Relaxed surfaces of CdGe2Br4I2 (P-3m1)

Miller indices refer to the conventional cell with roughly a = 4.1 Å, c = 19.7 Å. A slab's termination, or an adsorbate's site, needn't be the most stable one. Unless it was free, the lattice is the bulk crystal's, which may come from another functional.

A (0001) slab (4 Br, 1 Cd, 2 Ge and 2 I atoms), relaxed in r2SCAN+D4:
9
Lattice="4.0859 0 0 -2.043 3.5385 0 0 0 30.5148" pbc="T T F"
I 2.043 1.18 7.189
Ge 0 2.359 9.009
Br 0 0 10.568
Br 2.043 1.18 13.738
Cd 0 0 15.257
Br 0 2.359 16.777
Br 0 0 19.946
Ge 2.043 1.18 21.505
I 0 2.359 23.325

A (11-23) slab (24 Br, 6 Cd, 12 Ge and 12 I atoms), relaxed in r2SCAN+D4:
54
Lattice="7.0771 0 0 3.5385 20.6423 0 0 0 25.2498" pbc="T T F"
I 8.356 11.974 6.71
Br 5.008 18.895 7.319
Br 7.117 4.32 7.377
Ge 5.941 13.496 7.503
Ge 4.654 5.889 7.655
I 2.273 7.605 7.855
Br 5.699 0.731 8.132
Br 3.53 14.958 8.126
Cd 7.107 19.966 8.329
I 4.818 11.201 8.545
Br 3.615 4.003 8.897
Ge 2.431 12.918 9.05
Ge 1.117 5.504 9.276
Br 8.378 17.853 9.438
Br 6.986 14.358 9.583
Cd 3.565 19.512 9.619
I 5.792 7.202 9.787
Br 2.276 0.354 10.463
I 8.289 10.381 11.072
Br 4.777 17.408 11.112
Br 7.138 3.312 11.5
Ge 5.949 12.072 11.684
Cd 7.085 18.812 11.806
Ge 4.671 4.776 11.97
Br 3.464 13.585 12.089
Br 9.409 20.316 12.086
I 2.328 6.541 12.359
I 4.749 9.855 12.891
Br 3.613 2.811 13.161
Br 8.284 16.723 13.164
Ge 2.406 11.621 13.28
Cd 3.53 18.227 13.444
Ge 1.128 4.324 13.566
Br 7.016 13.084 13.75
Br 5.839 19.63 14.138
I 5.865 6.015 14.177
Br 4.801 16.042 14.786
I 8.362 9.194 15.463
Cd 7.051 17.527 15.631
Br 7.168 2.038 15.667
Br 9.314 19.186 15.812
Ge 5.96 10.892 15.973
Ge 4.646 3.478 16.199
Br 3.462 12.393 16.352
I 2.259 5.195 16.705
Cd 3.508 17.072 16.92
Br 3.547 1.438 17.124
Br 8.455 15.665 17.118
I 4.804 8.791 17.395
Ge 2.423 10.507 17.595
Ge 1.136 2.9 17.747
Br 7.037 12.076 17.873
Br 5.608 18.144 17.931
I 5.798 4.422 18.54

A (10-18) slab (36 Br, 9 Cd, 18 Ge and 18 I atoms), relaxed in r2SCAN+D4:
81
Lattice="4.0859 0 0 0 34.495 0 0 0 34.3975" pbc="T T F"
I 2.043 30.841 7.577
Br 0 8.804 7.892
Ge 0 33.083 8.734
Br 2.043 16.487 8.817
Br 2.043 0.153 9.439
Cd 2.043 8.056 9.447
Ge 0 18.677 9.439
Br 2.043 5.336 9.542
I 0 27.832 9.464
I 2.043 20.624 9.875
Ge 2.043 29.783 10.113
Br 0 13.796 10.821
Br 0 31.871 10.935
Ge 2.043 15.599 11.229
Cd 0 5.34 11.507
Br 0 8.079 11.454
Br 0 2.587 11.56
I 2.043 24.776 11.58
I 0 17.82 12.046
Ge 0 26.871 12.544
Br 2.043 28.603 13.138
Br 2.043 10.911 13.166
Br 2.043 5.279 13.43
Br 2.043 34.244 13.444
Cd 2.043 2.516 13.485
I 0 21.826 13.58
Ge 0 12.848 13.715
Ge 2.043 23.823 14.295
I 2.043 14.853 14.382
Br 0 25.765 14.972
Br 0 8.038 15.293
Br 0 31.363 15.273
Br 0 2.416 15.408
Cd 0 34.136 15.361
I 2.043 18.859 15.722
Ge 2.043 9.926 15.783
I 0 11.997 16.488
Ge 0 20.931 16.494
Br 2.043 22.752 17.049
Br 2.043 28.47 17.12
Cd 2.043 31.239 17.199
Br 2.043 5.231 17.348
Br 2.043 34.009 17.278
Ge 0 7.053 17.903
I 0 15.987 17.909
Ge 2.043 18.058 18.615
I 2.043 9.125 18.676
Br 0 25.567 18.99
Cd 0 28.343 19.037
Br 0 19.945 19.104
Br 0 31.116 19.125
Br 0 2.219 19.425
I 2.043 13.13 20.015
Ge 2.043 4.161 20.102
Ge 0 15.136 20.683
I 0 6.158 20.818
Cd 2.043 25.467 20.912
Br 2.043 22.705 20.968
Br 2.043 28.234 20.954
Br 2.043 17.072 21.232
Br 2.043 33.876 21.26
Ge 0 1.113 21.853
I 0 10.164 22.351
I 2.043 3.207 22.818
Br 0 25.397 22.838
Br 0 19.904 22.944
Cd 0 22.643 22.891
Ge 2.043 12.384 23.168
Br 0 30.607 23.462
Br 0 14.187 23.577
Ge 2.043 32.696 24.284
I 2.043 7.359 24.523
I 0 0.151 24.934
Br 2.043 22.647 24.855
Ge 0 9.307 24.959
Cd 2.043 19.928 24.95
Br 2.043 27.83 24.958
Br 2.043 11.497 25.58
Ge 0 29.396 25.664
Br 0 19.179 26.505
I 2.043 31.638 26.82

A (10-12) slab (16 Br, 4 Cd, 8 Ge and 8 I atoms), relaxed in r2SCAN+D4:
36
Lattice="4.0859 0 0 0 20.9434 0 0 0 27.6181" pbc="T T F"
Br 0 14.317 7.204
Br 2.043 17.837 7.202
Ge 2.043 12.627 7.55
I 0 10.111 7.934
Cd 0 18.175 8.896
I 0 5.771 9.047
Ge 2.043 3.992 9.923
Br 2.043 12.914 10.033
Br 2.043 19.457 10.459
Ge 0 10.723 10.602
Br 0 1.827 10.723
Br 0 16.134 10.669
I 2.043 8.807 11.26
Cd 2.043 17.34 12.198
I 2.043 4.864 12.509
Ge 0 2.465 13.169
Br 2.043 0.808 13.835
Br 0 11.765 13.783
Br 2.043 15.097 13.842
Br 0 18.419 13.776
Ge 2.043 10.108 14.449
I 0 7.709 15.109
Cd 0 16.177 15.42
I 0 3.767 16.358
Br 2.043 10.746 16.895
Br 2.043 17.382 16.95
Ge 2.043 1.85 17.016
Br 0 14.06 17.159
Br 0 20.602 17.585
Ge 0 8.582 17.695
I 2.043 6.803 18.571
Cd 2.043 15.342 18.722
I 2.043 2.462 19.684
Ge 0 20.89 20.069
Br 0 15.679 20.416
Br 2.043 19.199 20.414

A (10-12) slab (24 Br, 6 Cd, 12 Ge and 12 I atoms), relaxed in r2SCAN+D4:
54
Lattice="4.0859 0 0 0 20.9434 0 0 0 34.2788" pbc="T T F"
Br 0 14.344 7.241
Br 2.043 17.81 7.282
Ge 2.043 12.65 7.566
I 0 10.135 7.935
I 0 5.809 8.912
Cd 0 18.134 8.978
Ge 2.043 3.988 9.713
Br 2.043 12.923 10.053
Br 0 1.826 10.461
Br 2.043 19.411 10.542
Ge 0 10.742 10.607
Br 0 16.105 10.763
I 2.043 8.811 11.255
I 2.043 4.792 12.331
Cd 2.043 17.312 12.298
Ge 0 2.451 12.937
Br 2.043 0.784 13.611
Br 0 11.703 13.777
Br 2.043 15.067 13.928
Br 0 18.383 13.89
Ge 2.043 10.001 14.364
I 0 7.684 14.874
Cd 0 16.138 15.524
I 0 3.639 16.04
Ge 2.043 1.697 16.72
Br 2.043 10.57 16.895
Br 2.043 17.215 17.114
Br 0 13.911 17.165
Br 0 20.555 17.384
Ge 0 8.485 17.558
I 2.043 6.543 18.239
Cd 2.043 14.987 18.755
I 2.043 2.498 19.404
Ge 0 0.18 19.915
Br 2.043 12.742 20.389
Br 0 16.059 20.351
Br 2.043 19.422 20.502
Br 0 9.397 20.668
Ge 2.043 7.731 21.342
I 0 5.39 21.948
Cd 0 13.813 21.981
I 0 1.371 23.024
Br 2.043 15.02 23.516
Br 0 11.714 23.737
Ge 2.043 20.383 23.672
Br 2.043 8.356 23.818
Br 0 18.203 24.225
Ge 0 6.194 24.566
Cd 2.043 12.991 25.301
I 2.043 4.373 25.367
I 2.043 0.047 26.344
Ge 0 18.475 26.713
Br 0 13.316 26.997
Br 2.043 16.782 27.038

A (01-11) slab (16 Br, 4 Cd, 8 Ge and 8 I atoms), relaxed in r2SCAN+D4:
36
Lattice="4.0859 0 0 -2.043 20.0266 0 0 0 30.1362" pbc="T T F"
Br 0 15.178 7.224
Ge 2.043 13.889 8.361
Br 0 18.774 8.751
I 2.043 7.896 9.303
I 0 11.879 9.902
Cd 2.043 19.888 10.055
Br 2.043 15.371 10.386
Br 2.043 1.734 10.839
Ge 0 6.705 10.896
Ge 0 13.707 11.939
Br 2.043 5.224 12.649
Br 2.043 18.873 12.563
I 0 8.704 12.75
Cd 2.043 0.632 13.373
I 2.043 12.325 13.442
Br 0 2.335 14.219
Br 0 16.046 14.269
Ge 2.043 6.984 14.467
Ge 2.043 14.919 15.67
Br 0 5.856 15.867
Br 0 19.567 15.918
I 2.043 9.577 16.694
Cd 0 1.244 16.763
I 0 13.198 17.386
Br 2.043 16.679 17.487
Br 2.043 3.029 17.573
Ge 0 8.195 18.197
Ge 0 15.198 19.241
Br 0 0.142 19.297
Br 2.043 6.531 19.75
Cd 2.043 2.014 20.081
I 0 10.023 20.235
I 2.043 14.006 20.833
Br 0 3.128 21.385
Ge 2.043 8.014 21.775
Br 0 6.724 22.913

A (01-11) slab (24 Br, 6 Cd, 12 Ge and 12 I atoms), relaxed in r2SCAN+D4:
54
Lattice="4.0859 0 0 -2.043 20.0266 0 0 0 37.102" pbc="T T F"
Br 0 15.192 7.167
Ge 2.043 13.906 8.307
Br 0 18.752 8.825
I 2.043 7.907 9.275
I 0 11.906 9.862
Cd 2.043 19.87 10.131
Br 2.043 15.403 10.325
Ge 0 6.681 10.846
Br 2.043 1.706 10.916
Ge 0 13.763 11.88
Br 2.043 5.187 12.562
Br 2.043 18.859 12.641
I 0 8.665 12.733
I 2.043 12.374 13.39
Cd 2.043 0.608 13.463
Br 0 16.044 14.223
Br 0 2.316 14.297
Ge 2.043 6.957 14.397
Ge 2.043 14.835 15.573
Br 0 5.818 15.817
Br 0 19.552 16.014
I 2.043 9.489 16.509
Cd 0 1.252 16.856
I 0 13.09 17.097
Br 2.043 16.565 17.538
Br 2.043 2.985 17.703
Ge 0 8.068 18.018
Ge 0 15.085 19.084
Br 0 0.141 19.399
Br 2.043 6.588 19.564
I 0 10.062 20.005
Cd 2.043 1.874 20.246
I 2.043 13.664 20.593
Br 0 3.601 21.088
Br 0 17.335 21.285
Ge 2.043 8.317 21.529
Ge 2.043 16.195 22.705
Br 2.043 0.81 22.805
Br 0 7.108 22.879
Cd 0 2.518 23.639
I 2.043 10.779 23.712
I 0 14.487 24.368
Br 2.043 4.293 24.461
Br 2.043 17.966 24.54
Ge 0 9.39 25.222
Br 0 1.421 26.186
Ge 0 16.471 26.256
Br 2.043 7.75 26.777
Cd 2.043 3.283 26.971
I 0 11.246 27.24
I 2.043 15.246 27.827
Br 0 4.401 28.277
Ge 2.043 9.247 28.794
Br 0 7.961 29.935

A (10-11) slab (16 Br, 4 Cd, 8 Ge and 8 I atoms), relaxed in r2SCAN+D4:
36
Lattice="4.0859 0 0 2.043 20.0266 0 0 0 27.6873" pbc="T T F"
Br 4.086 17.736 7.147
I 4.086 6.843 7.438
Br 2.043 14.288 7.796
Ge 4.086 12.69 8.449
Ge 2.043 5.182 8.533
Cd 2.043 18.373 8.752
I 2.043 10.308 9.299
Br 4.086 3.181 9.658
Br 4.086 19.909 10.064
Br 4.086 13.436 10.841
Br 2.043 16.685 10.863
I 2.043 6.419 10.96
Ge 2.043 11.407 11.805
Ge 4.086 4.21 11.979
Cd 4.086 18.141 12.155
I 4.086 9.631 12.812
Br 2.043 2.689 12.925
Br 2.043 19.467 13.527
Br 4.086 16.209 14.161
Br 2.043 12.961 14.762
I 4.086 6.019 14.875
Cd 2.043 17.536 15.532
Ge 4.086 11.44 15.709
Ge 2.043 4.243 15.882
I 2.043 9.231 16.727
Br 4.086 2.214 16.846
Br 4.086 18.991 16.825
Br 2.043 15.767 17.624
Br 4.086 12.469 18.03
I 2.043 5.342 18.389
Cd 4.086 17.303 18.935
Ge 4.086 2.96 19.238
Ge 2.043 10.468 19.154
Br 2.043 1.362 19.891
I 4.086 8.807 20.25
Br 2.043 17.941 20.541

A (10-11) slab (24 Br, 6 Cd, 12 Ge and 12 I atoms), relaxed in r2SCAN+D4:
54
Lattice="4.0859 0 0 2.043 20.0266 0 0 0 34.653" pbc="T T F"
Br 4.086 17.714 7.224
I 4.086 6.797 7.313
Br 2.043 14.302 7.792
Ge 2.043 5.119 8.388
Ge 4.086 12.69 8.406
Cd 2.043 18.329 8.838
I 2.043 10.29 9.211
Br 4.086 3.12 9.486
Br 4.086 19.856 10.157
I 2.043 6.342 10.833
Br 4.086 13.397 10.811
Br 2.043 16.642 10.949
Ge 2.043 11.36 11.735
Ge 4.086 4.157 11.825
Cd 4.086 18.096 12.252
I 4.086 9.565 12.722
Br 2.043 2.627 12.778
Br 2.043 19.424 13.635
Br 4.086 16.167 14.246
I 4.086 5.86 14.684
Br 2.043 12.866 14.681
Ge 4.086 11.293 15.572
Cd 2.043 17.495 15.634
Ge 2.043 4.043 15.673
I 2.043 9.123 16.472
Br 4.086 2.111 16.682
Br 4.086 18.832 17.012
Br 2.043 15.594 17.641
Br 4.086 12.288 17.971
I 2.043 5.277 18.182
Ge 2.043 10.356 18.98
Cd 4.086 16.931 19.019
Ge 4.086 3.107 19.081
Br 2.043 1.534 19.972
I 4.086 8.539 19.969
Br 2.043 18.259 20.407
Br 4.086 15.002 21.018
I 4.086 4.834 21.932
Br 2.043 11.773 21.875
Cd 2.043 16.331 22.401
Ge 4.086 10.242 22.829
Ge 2.043 3.039 22.918
Br 4.086 17.784 23.704
Br 4.086 1.003 23.842
I 2.043 8.058 23.82
Br 2.043 14.57 24.496
Br 4.086 11.28 25.167
I 2.043 4.11 25.442
Cd 4.086 16.097 25.815
Ge 4.086 1.709 26.247
Ge 2.043 9.281 26.265
Br 2.043 0.098 26.861
I 4.086 7.603 27.34
Br 2.043 16.712 27.429

A (01-14) slab (16 Br, 4 Cd, 8 Ge and 8 I atoms), relaxed in r2SCAN+D4:
36
Lattice="4.0859 0 0 0 24.2669 0 0 0 29.0266" pbc="T T F"
Br 0 12.804 7.146
Ge 2.043 12.065 8.703
I 0 5.178 8.915
Br 2.043 14.245 9.923
Br 2.043 18.179 10.145
Br 2.043 21.819 10.424
Cd 0 19.807 10.709
Ge 2.043 4.658 10.832
I 0 10.894 10.963
I 2.043 7.203 11.822
Ge 0 13.419 12.033
Br 0 3.893 12.999
Br 0 24.087 13.079
Br 0 16.493 13.247
Cd 2.043 22.179 13.156
Br 0 20.261 13.372
Ge 0 6.207 14.049
I 2.043 12.792 13.967
Ge 2.043 15.996 14.978
I 0 9.411 15.059
Br 2.043 1.942 15.654
Br 2.043 5.71 15.78
Cd 0 0.024 15.871
Br 2.043 22.383 15.947
Br 2.043 18.31 16.028
Ge 2.043 8.784 16.993
I 0 15 17.204
I 2.043 11.309 18.064
Ge 0 17.545 18.195
Cd 2.043 2.396 18.317
Br 0 0.384 18.603
Br 0 4.024 18.881
Br 0 7.958 19.104
I 2.043 17.025 20.112
Ge 0 10.138 20.323
Br 2.043 9.399 21.881

A (01-14) slab (24 Br, 6 Cd, 12 Ge and 12 I atoms), relaxed in r2SCAN+D4:
54
Lattice="4.0859 0 0 0 24.2669 0 0 0 34.7752" pbc="T T F"
Br 0 12.859 7.013
Ge 2.043 12.115 8.567
I 0 4.663 9.05
Br 2.043 14.297 9.792
Br 2.043 18.346 10.067
Br 2.043 21.975 10.486
Cd 0 19.95 10.695
I 0 10.923 10.816
Ge 2.043 4.327 11.007
I 2.043 6.964 11.774
Ge 0 13.459 11.882
Br 0 16.5 13.079
Br 0 3.768 13.216
Cd 2.043 22.244 13.227
Br 0 24.159 13.214
Br 0 20.311 13.369
I 2.043 12.83 13.825
Ge 0 6.171 14.049
Ge 2.043 15.944 14.811
I 0 9.383 14.87
Br 2.043 5.762 15.823
Br 2.043 18.311 15.924
Cd 0 0.007 16.009
Br 2.043 1.914 15.996
Br 2.043 22.356 16.007
Ge 2.043 8.746 16.835
I 0 14.952 16.931
I 2.043 11.378 17.844
Ge 0 17.585 17.94
Br 0 0.15 18.779
Cd 2.043 2.056 18.766
Br 0 3.975 18.768
Br 0 8.019 18.851
Br 0 20.569 18.953
I 2.043 16.947 19.905
Ge 0 10.387 19.964
Ge 2.043 20.16 20.726
I 0 13.501 20.95
Br 2.043 6.02 21.406
Cd 0 4.087 21.548
Br 2.043 2.172 21.561
Br 2.043 22.562 21.559
Br 2.043 9.831 21.696
Ge 2.043 12.871 22.893
I 0 19.367 23.001
Ge 0 22.003 23.768
I 2.043 15.407 23.959
Cd 2.043 6.381 24.08
Br 0 4.356 24.29
Br 0 7.985 24.709
Br 0 12.034 24.983
I 2.043 21.668 25.725
Ge 0 14.216 26.208
Br 2.043 13.472 27.762

A (01-12) slab (16 Br, 4 Cd, 8 Ge and 8 I atoms), relaxed in r2SCAN+D4:
36
Lattice="4.0859 0 0 0 20.9434 0 0 0 27.861" pbc="T T F"
I 0 6.513 6.984
Br 0 14.401 7.175
Br 0 18.234 8.11
Ge 2.043 13.369 8.548
Ge 2.043 5.618 8.758
Cd 2.043 19.562 9.196
Br 0 0.601 9.63
Br 2.043 15.228 10.229
I 2.043 7.905 10.253
I 0 11.716 10.477
Br 0 4.412 10.713
Br 2.043 19.019 11.85
Ge 0 13.922 12.105
Ge 0 6.444 12.224
Cd 0 20.923 12.323
Br 2.043 1.813 12.834
Br 2.043 5.557 13.783
I 2.043 12.849 13.825
I 0 9.29 14.036
Br 0 16.582 14.078
Br 0 20.326 15.027
Cd 2.043 1.217 15.538
Ge 2.043 15.695 15.637
Ge 2.043 8.217 15.756
Br 0 3.12 16.011
Br 2.043 17.727 17.148
I 2.043 10.424 17.384
Br 0 6.912 17.632
I 0 14.234 17.608
Br 2.043 0.595 18.231
Cd 0 2.577 18.665
Ge 0 16.521 19.103
Ge 0 8.77 19.313
Br 2.043 3.906 19.751
Br 2.043 7.738 20.686
I 2.043 15.626 20.877

A (01-12) slab (24 Br, 6 Cd, 12 Ge and 12 I atoms), relaxed in r2SCAN+D4:
54
Lattice="4.0859 0 0 0 20.9434 0 0 0 34.5218" pbc="T T F"
I 0 6.381 7.021
Br 0 14.491 7.079
Br 0 18.305 8.142
Ge 2.043 13.441 8.438
Ge 2.043 5.501 8.806
Cd 2.043 19.62 9.25
Br 0 0.644 9.717
Br 2.043 15.286 10.138
I 2.043 7.818 10.276
I 0 11.767 10.35
Br 0 4.35 10.763
Br 2.043 19.043 11.895
Ge 0 13.974 11.989
Ge 0 6.431 12.232
Cd 0 20.932 12.411
Br 2.043 1.813 12.944
I 2.043 12.879 13.709
Br 2.043 5.553 13.828
I 0 9.277 13.878
Br 0 16.571 13.979
Br 0 20.296 15.108
Ge 2.043 15.595 15.503
Cd 2.043 1.196 15.647
Ge 2.043 8.133 15.6
Br 0 3.05 16.181
I 2.043 10.435 17.236
Br 2.043 17.62 17.168
I 0 14.095 17.286
Br 0 6.911 17.354
Br 2.043 0.537 18.341
Cd 0 2.391 18.875
Ge 0 16.398 18.921
Ge 0 8.936 19.019
Br 2.043 4.234 19.413
Br 2.043 7.959 20.542
I 2.043 15.254 20.644
Br 0 18.977 20.694
I 0 11.652 20.812
Br 0 1.774 21.578
Cd 2.043 3.599 22.111
Ge 2.043 18.099 22.29
Ge 2.043 10.557 22.533
Br 0 5.488 22.627
Br 2.043 20.181 23.759
I 2.043 12.763 24.172
I 0 16.712 24.246
Br 0 9.245 24.384
Br 2.043 2.944 24.805
Cd 0 4.911 25.271
Ge 0 19.03 25.716
Ge 0 11.089 26.084
Br 2.043 6.226 26.379
Br 2.043 10.039 27.443
I 2.043 18.149 27.501

A (01-15) slab (20 Br, 5 Cd, 10 Ge and 10 I atoms), relaxed in r2SCAN+D4:
45
Lattice="4.0859 0 0 -2.043 26.4872 0 0 0 29.1785" pbc="T T F"
Br -0.001 12.018 7.188
I 2.043 1.407 7.294
Ge 2.042 11.371 8.799
Ge 0 1.318 9.286
Br 2.043 17.525 9.437
Br 2.043 21.177 9.389
I 0 4.064 9.674
Br 2.043 13.675 9.839
Cd 0 19.19 9.855
I -0.001 10.406 11.094
Br 2.043 1.119 11.502
Br 0 23.687 11.822
Ge 0 13.08 11.906
Ge 2.043 3.681 11.955
Cd 2.043 21.783 12.066
I 2.043 6.811 12.425
Br 0 19.873 12.464
Br 0 15.987 12.784
Br 0 3.453 13.819
I 2.043 12.586 13.938
Br 2.043 26.012 14.377
Ge 0 6.219 14.527
Cd 0 24.124 14.589
Ge 2.043 15.541 14.651
Br 2.043 22.235 14.801
I 0 9.174 15.241
Br 2.043 18.307 15.359
Br 2.043 5.773 16.394
Br 2.043 1.886 16.715
I 0 14.949 16.753
Cd 2.043 26.464 17.112
Ge 0 18.079 17.224
Ge 2.043 8.68 17.272
Br 0 24.56 17.357
Br 0 20.641 17.676
I 2.044 11.354 18.085
Cd 2.043 2.57 19.324
Br 0 8.085 19.339
I 2.043 17.696 19.504
Br 0 4.235 19.742
Br 0 0.583 19.789
Ge 2.043 20.442 19.893
Ge 0.001 10.389 20.38
I 0 20.353 21.884
Br 2.044 9.742 21.99

A (11-20) slab (24 Br, 6 Cd, 12 Ge and 12 I atoms), relaxed in r2SCAN+D4:
54
Lattice="7.0771 0 0 0 19.7115 0 0 0 24.5949" pbc="T T F"
I 2.228 7.912 6.762
I 4.849 11.799 6.762
Ge 4.649 6.23 7.039
Ge 2.428 13.482 7.039
Br 2.119 1.27 7.118
Br 4.958 18.441 7.118
Br 7.05 4.645 7.152
Br 0.027 15.066 7.152
Cd 0 0 7.784
Br 3.591 4.741 8.724
Ge 1.081 6.28 8.686
Ge 5.996 13.431 8.686
Br 3.487 14.97 8.724
I 5.775 8.076 8.757
I 1.302 11.636 8.757
Cd 3.539 0 9.129
Br 5.812 1.659 9.505
Br 1.265 18.052 9.505
Br 2.328 1.531 11.193
Br 4.749 18.18 11.193
I 2.321 8.097 11.337
I 4.756 11.614 11.337
Cd 0 0 11.437
Br 0.063 4.75 11.443
Br 7.014 14.962 11.443
Ge 4.669 6.302 11.465
Ge 2.408 13.409 11.465
Ge 1.13 6.302 13.13
Ge 5.947 13.409 13.13
Cd 3.539 0 13.158
Br 3.602 4.75 13.152
Br 3.475 14.962 13.152
I 5.86 8.097 13.258
I 1.217 11.614 13.258
Br 5.866 1.531 13.402
Br 1.211 18.18 13.402
Br 2.274 1.659 15.09
Br 4.803 18.052 15.09
Cd 0 0 15.466
I 2.237 8.076 15.838
I 4.84 11.636 15.838
Br 0.052 4.741 15.871
Ge 4.62 6.28 15.908
Ge 2.457 13.431 15.908
Br 7.025 14.97 15.871
Cd 3.539 0 16.811
Br 3.512 4.645 17.442
Br 3.565 15.066 17.442
Br 5.658 1.27 17.476
Br 1.419 18.441 17.476
Ge 1.111 6.23 17.556
Ge 5.966 13.482 17.556
I 5.767 7.912 17.833
I 1.31 11.799 17.833

A (01-17) slab (20 Br, 5 Cd, 10 Ge and 10 I atoms), relaxed in r2SCAN+D4:
45
Lattice="4.0859 0 0 -2.043 31.6557 0 0 0 29.0712" pbc="T T F"
Br 0 10.511 7.085
I 0 31.547 8.654
Ge 2.043 10.064 8.763
Br 2.043 12.481 9.522
Br 0 22.365 9.906
Ge 0 0.041 10.643
Br 0 18.767 10.556
I 0 2.81 10.689
Cd 2.043 20.48 10.664
I 0 9.367 11.148
Ge 0 12.131 11.637
Br 2.043 25.205 11.917
Br 0 15.1 12.067
Cd 0 23.361 12.471
Br 2.043 0.123 12.867
I 2.043 5.884 12.928
Ge 2.043 2.727 12.996
Br 2.043 21.552 13.147
I 2.043 11.916 13.715
Ge 2.043 14.948 13.971
Br 0 27.954 13.967
Br 2.043 17.798 14.183
Cd 2.043 26.118 14.536
Br 0 2.783 14.888
Ge 0 5.632 15.1
Br 0 24.282 15.105
I 0 8.665 15.356
Br 2.043 30.684 15.924
I 0 14.696 16.144
Ge 0 17.854 16.075
Br 0 20.458 16.205
Cd 0 28.875 16.601
Br 2.043 5.48 17.004
Br 2.043 27.031 17.154
Ge 2.043 8.45 17.434
I 2.043 11.213 17.923
Cd 0 0.101 18.408
I 2.043 17.77 18.382
Ge 2.043 20.539 18.428
Br 2.043 1.813 18.515
Br 0 29.871 19.166
Br 0 8.1 19.549
Ge 0 10.516 20.308
I 0 20.689 20.417
Br 2.043 10.069 21.986

A (01-17) slab (32 Br, 8 Cd, 16 Ge and 16 I atoms), relaxed in r2SCAN+D4:
72
Lattice="4.0859 0 0 -2.043 31.6557 0 0 0 35.6814" pbc="T T F"
Br 0 10.211 6.717
Ge 2.043 9.864 8.408
I 0 30.922 9.018
Br 2.043 12.281 9.067
Br 0 22.583 10.024
Br 0 18.966 10.466
I 0 2.414 10.717
Cd 2.043 20.668 10.689
I 0 9.263 10.868
Ge 2.043 31.333 10.957
Ge 0 11.98 11.291
Br 0 15.216 11.598
Br 2.043 25.316 12.105
Cd 0 23.464 12.628
I 2.043 5.91 12.878
Ge 2.043 2.539 13.128
Br 2.043 0.009 13.203
Br 2.043 21.611 13.23
I 2.043 11.858 13.337
Ge 2.043 15.128 13.413
Br 2.043 17.723 13.86
Br 0 28.009 14.189
Cd 2.043 26.156 14.747
Br 0 2.739 14.944
Ge 0 5.842 14.955
I 0 8.672 15.182
Br 0 24.32 15.266
I 0 14.737 15.704
Ge 0 17.552 15.979
Br 2.043 30.722 16.268
Br 0 20.621 16.387
Cd 0 28.889 16.822
Br 2.043 5.704 17.078
Ge 2.043 8.327 17.447
Br 2.043 27.037 17.366
I 2.043 11.518 17.624
I 2.043 17.369 18.058
Ge 2.043 20.56 18.235
Br 2.043 1.85 18.315
Br 2.043 23.183 18.603
Cd 0 -0.002 18.86
Br 0 8.266 19.295
Br 0 29.821 19.413
Ge 0 11.335 19.703
I 0 14.15 19.977
Br 0 4.567 20.416
I 0 20.215 20.5
Ge 0 23.045 20.726
Br 0 26.148 20.738
Cd 2.043 2.731 20.934
Br 0 0.878 21.493
Br 2.043 11.163 21.821
Ge 2.043 13.759 22.268
I 2.043 17.029 22.344
Br 2.043 7.276 22.452
Br 2.043 28.877 22.478
Ge 2.043 26.348 22.553
I 2.043 22.977 22.803
Cd 0 5.423 23.054
Br 2.043 3.571 23.577
Br 0 13.671 24.083
Ge 0 16.907 24.39
Ge 0 29.21 24.725
I 0 19.624 24.814
Cd 2.043 8.219 24.993
I 0 26.473 24.965
Br 0 9.921 25.216
Br 0 6.303 25.658
Br 2.043 16.605 26.615
I 2.043 29.621 26.664
Ge 2.043 19.023 27.274
Br 0 18.676 28.965

A (0 1 -1 12) slab (28 Br, 7 Cd, 14 Ge and 14 I atoms), relaxed in r2SCAN+D4 with the first 31 atoms held:
63
Lattice="4.0859 0 0 0 46.8145 0 0 0 28.0215" pbc="T T F"
Br 0 45.314 11.64
I 0 14.095 11.66
I 2.043 23.09 11.892
Br 2.043 38.686 11.912
Ge 0 11.188 12.32
Br 0 32.001 12.307
Cd 2.043 43.605 12.521
Br 0 8.395 12.735
Ge 0 29.207 12.721
Br 2.043 1.709 13.13
I 2.043 17.305 13.15
I 0 26.3 13.382
Br 0 41.895 13.402
Ge 2.043 14.397 13.81
Br 2.043 35.21 13.797
Cd 0 0 14.011
Br 2.043 11.604 14.225
Ge 2.043 32.417 14.211
Br 0 4.919 14.619
I 0 20.515 14.64
I 2.043 29.51 14.872
Br 2.043 45.105 14.892
Ge 0 17.607 15.3
Br 0 38.42 15.287
Cd 2.043 3.21 15.501
Br 0 14.814 15.715
Ge 0 35.627 15.701
Br 2.043 8.129 16.109
I 2.043 23.724 16.13
Br 0 1.5 16.382
I 0 32.719 16.362
I 2.043 3.983 7.445
Br 2.043 22.681 7.691
Br 0 39.022 8.625
I 0 7.333 8.681
Ge 0 4.631 9.333
Br 0 25.399 9.254
Ge 0 22.869 9.415
Cd 2.043 37.259 9.619
Br 0 35.547 9.797
Br 2.043 42.148 10.144
I 2.043 10.857 10.174
Ge 2.043 7.83 10.924
Br 2.043 28.799 10.851
Cd 0 40.429 11.014
Br 2.043 5.264 11.449
Ge 2.043 25.841 11.351
Br 2.043 41.551 16.572
Ge 2.043 20.973 16.671
Cd 0 6.386 17.007
Ge 2.043 38.985 17.098
Br 2.043 18.016 17.171
I 2.043 35.958 17.848
Br 2.043 4.666 17.877
Br 0 11.268 18.225
Cd 2.043 9.556 18.403
Ge 0 23.946 18.606
Ge 0 42.184 18.688
Br 0 21.415 18.767
I 0 39.482 19.341
Br 0 7.792 19.397
Br 2.043 24.134 20.33
I 2.043 42.831 20.576
